Relaxed structures from a DFT study of Ta on W's site in free-standing monolayer 2H-WSe2

They can include metastable forms and reference structures, such as a clean host or a free molecule. Learned potentials proposed many of the starting structures, and made any amorphous part.

A slab (Se72TaW35, charge -1), relaxed in rev-vdW-DF2:
108
Lattice="19.8263 0 0 -9.9132 17.1701 0 0 0 19" pbc="T T F"
Se 0.001 1.939 7.803
Se 3.303 1.906 7.822
Se 6.609 1.906 7.819
Se 9.914 1.907 7.819
Se 13.219 1.906 7.821
Se 16.524 1.906 7.824
Se -1.655 4.777 7.817
Se 1.654 4.777 7.817
Se 4.955 4.769 7.819
Se 8.26 4.769 7.819
Se 11.566 4.769 7.82
Se 14.871 4.769 7.82
Se -3.304 7.635 7.817
Se 0 7.634 7.817
Se 3.303 7.634 7.817
Se 6.607 7.632 7.819
Se 9.913 7.632 7.819
Se 13.218 7.632 7.819
Se -4.954 10.492 7.817
Se -1.651 10.493 7.817
Se 1.651 10.493 7.817
Se 4.953 10.492 7.818
Se 8.259 10.495 7.82
Se 11.565 10.495 7.82
Se -6.602 13.349 7.817
Se 6.603 13.349 7.819
Se -3.3 13.352 7.818
Se 0.001 13.353 7.817
Se 3.302 13.353 7.819
Se 9.913 13.358 7.822
Se -8.232 16.201 7.803
Se -4.947 16.213 7.817
Se -1.648 16.213 7.817
Se 1.651 16.214 7.819
Se 4.949 16.214 7.819
Se 8.235 16.201 7.805
Ta 0.002 0 9.5
W -1.655 2.877 9.5
W 1.657 2.877 9.499
W 4.957 2.862 9.499
W 8.262 2.861 9.499
W 11.565 2.861 9.5
W 14.87 2.862 9.5
W -3.305 5.731 9.499
W 0 5.731 9.499
W 3.304 5.73 9.499
W 6.607 5.724 9.499
W 9.913 5.724 9.499
W 13.218 5.725 9.499
W -4.955 8.587 9.498
W -1.652 8.588 9.499
W 1.651 8.588 9.499
W 4.953 8.587 9.499
W 8.26 8.586 9.499
W 11.565 8.586 9.499
W -6.602 11.443 9.499
W -3.301 11.445 9.499
W 0 11.446 9.499
W 3.301 11.445 9.5
W 6.601 11.443 9.5
W 9.912 11.448 9.5
W -8.249 14.297 9.5
W -4.949 14.305 9.499
W -1.648 14.306 9.499
W 1.65 14.306 9.5
W 4.95 14.305 9.501
W 8.251 14.297 9.501
W -6.591 17.165 9.5
W -3.296 17.166 9.499
W 0.001 17.168 9.5
W 3.299 17.166 9.501
W 6.593 17.165 9.501
Se 0.001 1.939 11.197
Se 3.304 1.907 11.176
Se 6.609 1.907 11.178
Se 9.913 1.907 11.179
Se 13.218 1.907 11.18
Se 16.525 1.907 11.177
Se -1.655 4.778 11.181
Se 1.654 4.777 11.181
Se 4.955 4.769 11.178
Se 8.26 4.77 11.178
Se 11.566 4.77 11.178
Se 14.871 4.77 11.179
Se -3.304 7.635 11.18
Se -0.001 7.634 11.18
Se 3.303 7.634 11.18
Se 6.607 7.632 11.179
Se 9.913 7.632 11.179
Se 13.218 7.633 11.179
Se -4.953 10.492 11.181
Se -1.651 10.493 11.181
Se 1.651 10.493 11.181
Se 4.953 10.491 11.182
Se 8.259 10.494 11.179
Se 11.566 10.494 11.178
Se -6.602 13.349 11.181
Se 6.603 13.349 11.182
Se -3.3 13.352 11.18
Se 0.001 13.352 11.181
Se 3.301 13.352 11.182
Se 9.914 13.357 11.178
Se -8.231 16.2 11.196
Se -4.947 16.214 11.182
Se -1.649 16.213 11.181
Se 1.65 16.214 11.182
Se 4.949 16.214 11.183
Se 8.236 16.201 11.197

A slab (Se162TaW80, charge -1), relaxed in r2SCAN+rVV10:
243
Lattice="29.6926 0 0 -14.8463 25.7145 0 0 0 19" pbc="T T F"
Se 0.001 1.937 7.818
Se 3.3 1.905 7.838
Se 6.6 1.904 7.835
Se 9.898 1.904 7.835
Se 13.197 1.904 7.835
Se 16.496 1.904 7.835
Se 19.795 1.904 7.835
Se 23.094 1.903 7.836
Se 26.394 1.904 7.839
Se -1.653 4.771 7.834
Se 1.652 4.771 7.834
Se 4.948 4.763 7.835
Se 8.248 4.762 7.835
Se 11.547 4.761 7.835
Se 14.846 4.761 7.835
Se 18.146 4.761 7.835
Se 21.445 4.762 7.835
Se 24.744 4.763 7.835
Se -3.3 7.624 7.833
Se 0 7.623 7.834
Se 3.299 7.624 7.833
Se 6.597 7.62 7.835
Se 9.897 7.619 7.835
Se 13.196 7.619 7.835
Se 16.496 7.619 7.835
Se 19.796 7.619 7.835
Se 23.095 7.62 7.835
Se -4.948 10.478 7.834
Se -1.65 10.479 7.834
Se 1.649 10.479 7.834
Se 4.948 10.478 7.834
Se 8.247 10.477 7.835
Se 11.547 10.477 7.835
Se 14.846 10.477 7.835
Se 18.146 10.477 7.835
Se 21.445 10.477 7.835
Se -6.597 13.334 7.834
Se -3.298 13.335 7.834
Se 0 13.335 7.834
Se 3.298 13.335 7.834
Se 6.597 13.334 7.834
Se 9.897 13.334 7.835
Se 13.196 13.334 7.835
Se 16.496 13.334 7.835
Se 19.796 13.334 7.835
Se -8.246 16.19 7.834
Se -4.947 16.191 7.834
Se -1.649 16.191 7.834
Se 1.649 16.191 7.834
Se 4.947 16.191 7.834
Se 8.246 16.19 7.834
Se 11.546 16.191 7.835
Se 14.846 16.191 7.835
Se 18.146 16.191 7.835
Se -9.894 19.045 7.833
Se -6.596 19.047 7.834
Se -3.298 19.047 7.834
Se 0 19.047 7.834
Se 3.298 19.047 7.834
Se 6.596 19.047 7.834
Se 9.893 19.045 7.834
Se 13.194 19.048 7.836
Se 16.496 19.048 7.836
Se -11.54 21.898 7.834
Se -8.243 21.902 7.834
Se -4.946 21.903 7.834
Se -1.649 21.904 7.834
Se 1.649 21.904 7.834
Se 4.947 21.904 7.834
Se 8.245 21.903 7.835
Se 11.54 21.899 7.836
Se 14.847 21.905 7.838
Se -13.167 24.746 7.819
Se 13.17 24.746 7.82
Se -9.886 24.759 7.833
Se -6.593 24.759 7.834
Se -3.298 24.761 7.834
Se 0 24.761 7.834
Se 3.298 24.761 7.834
Se 6.595 24.76 7.834
Se 9.889 24.76 7.835
Ta 0.002 0 9.5
W 9.9 -0.002 9.499
W 13.198 -0.001 9.499
W 16.495 -0.001 9.499
W 19.793 -0.001 9.499
W 26.377 -0.003 9.501
W -1.655 2.873 9.5
W 1.657 2.872 9.499
W 4.952 2.858 9.499
W 8.25 2.857 9.499
W 11.548 2.856 9.499
W 14.846 2.856 9.499
W 18.145 2.856 9.499
W 21.443 2.857 9.499
W 24.742 2.859 9.5
W -3.301 5.723 9.499
W 0 5.722 9.499
W 3.3 5.723 9.499
W 6.599 5.716 9.499
W 9.898 5.715 9.499
W 13.197 5.714 9.499
W 16.496 5.714 9.499
W 19.795 5.714 9.499
W 23.094 5.716 9.499
W -4.949 8.574 9.499
W -1.65 8.576 9.499
W 1.649 8.576 9.499
W 4.948 8.575 9.499
W 8.247 8.573 9.499
W 11.547 8.572 9.499
W 14.846 8.572 9.499
W 18.146 8.572 9.499
W 21.445 8.573 9.499
W -6.598 11.43 9.499
W -3.299 11.431 9.499
W 0 11.431 9.499
W 3.299 11.431 9.499
W 6.598 11.43 9.499
W 9.897 11.429 9.499
W 13.196 11.429 9.499
W 16.496 11.429 9.499
W 19.796 11.429 9.499
W -8.246 14.286 9.499
W -4.948 14.287 9.499
W -1.649 14.287 9.499
W 1.649 14.287 9.499
W 4.948 14.287 9.499
W 8.246 14.286 9.499
W 11.546 14.286 9.499
W 14.846 14.286 9.499
W 18.147 14.286 9.499
W -9.895 17.142 9.499
W -6.596 17.142 9.499
W -3.298 17.143 9.499
W 0 17.143 9.499
W 3.298 17.143 9.499
W 6.596 17.142 9.499
W 9.895 17.141 9.499
W 13.195 17.142 9.499
W 16.496 17.142 9.499
W -11.54 19.995 9.499
W -8.244 19.997 9.499
W -4.946 19.999 9.499
W -1.649 19.999 9.499
W 1.649 19.999 9.499
W 4.946 19.999 9.499
W 8.244 19.997 9.5
W 11.539 19.995 9.5
W 14.845 19.999 9.5
W -13.186 22.844 9.5
W 13.188 22.843 9.501
W -9.89 22.854 9.499
W -6.593 22.855 9.499
W -3.297 22.856 9.499
W 0 22.856 9.499
W 3.297 22.856 9.499
W 6.594 22.855 9.5
W 9.891 22.854 9.501
W -11.528 25.712 9.5
W -8.238 25.711 9.499
W 8.241 25.711 9.501
Se 0.001 1.937 11.181
Se 3.301 1.905 11.16
Se 6.6 1.904 11.163
Se 9.898 1.904 11.164
Se 13.197 1.904 11.164
Se 16.496 1.904 11.164
Se 19.795 1.904 11.164
Se 23.093 1.904 11.164
Se 26.394 1.906 11.161
Se -1.653 4.772 11.165
Se 1.652 4.771 11.164
Se 4.948 4.763 11.163
Se 8.247 4.762 11.163
Se 11.547 4.761 11.163
Se 14.846 4.761 11.163
Se 18.146 4.761 11.163
Se 21.445 4.762 11.163
Se 24.744 4.764 11.163
Se -3.3 7.624 11.164
Se 0 7.623 11.164
Se 3.299 7.623 11.164
Se 6.597 7.62 11.163
Se 9.897 7.619 11.163
Se 13.196 7.619 11.163
Se 16.496 7.619 11.163
Se 19.796 7.619 11.163
Se 23.095 7.62 11.164
Se -4.948 10.478 11.164
Se -1.65 10.479 11.164
Se 1.649 10.479 11.164
Se 4.948 10.478 11.164
Se 8.247 10.477 11.164
Se 11.547 10.477 11.163
Se 14.846 10.477 11.163
Se 18.146 10.477 11.163
Se 21.445 10.477 11.164
Se -6.597 13.334 11.164
Se -3.298 13.335 11.164
Se 0 13.335 11.164
Se 3.298 13.335 11.164
Se 6.597 13.334 11.164
Se 9.897 13.334 11.164
Se 13.196 13.334 11.163
Se 16.496 13.334 11.163
Se 19.796 13.334 11.164
Se -8.246 16.19 11.164
Se -4.947 16.191 11.164
Se -1.649 16.191 11.164
Se 1.649 16.191 11.164
Se 4.947 16.191 11.164
Se 8.246 16.19 11.164
Se 11.546 16.191 11.164
Se 14.846 16.191 11.163
Se 18.147 16.191 11.163
Se -9.893 19.045 11.165
Se -6.596 19.047 11.164
Se -3.298 19.047 11.164
Se 0 19.047 11.164
Se 3.298 19.047 11.164
Se 6.596 19.047 11.164
Se 9.893 19.045 11.165
Se 13.195 19.047 11.163
Se 16.497 19.048 11.163
Se -11.539 21.898 11.164
Se -8.243 21.902 11.164
Se -4.946 21.903 11.164
Se -1.649 21.904 11.164
Se 1.649 21.904 11.164
Se 4.947 21.904 11.164
Se 8.244 21.902 11.165
Se 11.541 21.898 11.166
Se 14.847 21.905 11.162
Se -13.166 24.746 11.181
Se 13.17 24.746 11.182
Se -9.886 24.76 11.165
Se -6.593 24.759 11.165
Se -3.298 24.761 11.164
Se 0 24.761 11.164
Se 3.298 24.761 11.164
Se 6.594 24.76 11.165
Se 9.888 24.76 11.167
